Relaxed crystal structures

CuInTe2 (I-42d), relaxed in rev-vdW-DF2:
{"group": "I-42d", "cell": {"a": 6.255, "c": 12.562}, "sites": [["Cu", "4a", 0, 0, 0], ["In", "4b", 0, 0, 0.5], ["Te", "8d", 0.2141, 0.25, 0.125]]}

InAlTe2 (I4/mcm), relaxed in rev-vdW-DF2:
{"group": "I4/mcm", "cell": {"a": 8.473, "c": 6.766}, "sites": [["In", "4a", 0, 0, 0.25], ["Al", "4b", 0, 0.5, 0.25], ["Te", "8h", 0.1718, 0.6718, 0]]}

YInTe2 (R-3m), relaxed in rev-vdW-DF2:
{"group": "R-3m", "cell": {"a": 4.374, "c": 24.184}, "sites": [["In", "3a", 0, 0, 0], ["Y", "3b", 0, 0, 0.5], ["Te", "6c", 0, 0, 0.2402]]}

In3TaTe4 (I-43m), relaxed in rev-vdW-DF2:
{"group": "I-43m", "cell": {"a": 8.219}, "sites": [["Ta", "2a", 0, 0, 0], ["In", "6b", 0, 0.5, 0.5], ["Te", "8c", 0.1838, 0.1838, 0.1838]]}

InSiTe3 (C2/m), relaxed in rev-vdW-DF2:
{"group": "C2/m", "cell": {"a": 7.096, "b": 12.301, "c": 7.621, "beta": 107.7}, "sites": [["In", "4g", 0, 0.333, 0], ["Si", "4i", 0.0527, 0, 0.1606], ["Te", "4i", 0.7461, 0, 0.2646], ["Te", "8j", 0.2571, 0.1702, 0.2647]]}

In2Si2Te3Se3 (R3), relaxed in rev-vdW-DF2:
{"group": "R3", "cell": {"a": 6.85, "c": 20.759}, "sites": [["In", "3a", 0, 0, 0.3324], ["In", "3a", 0, 0, 0.6663], ["Si", "3a", 0, 0, 0.0635], ["Si", "3a", 0, 0, 0.9519], ["Te", "9b", 0.001, 0.3524, 0.0964], ["Se", "9b", 0.0007, 0.6759, 0.9178]]}
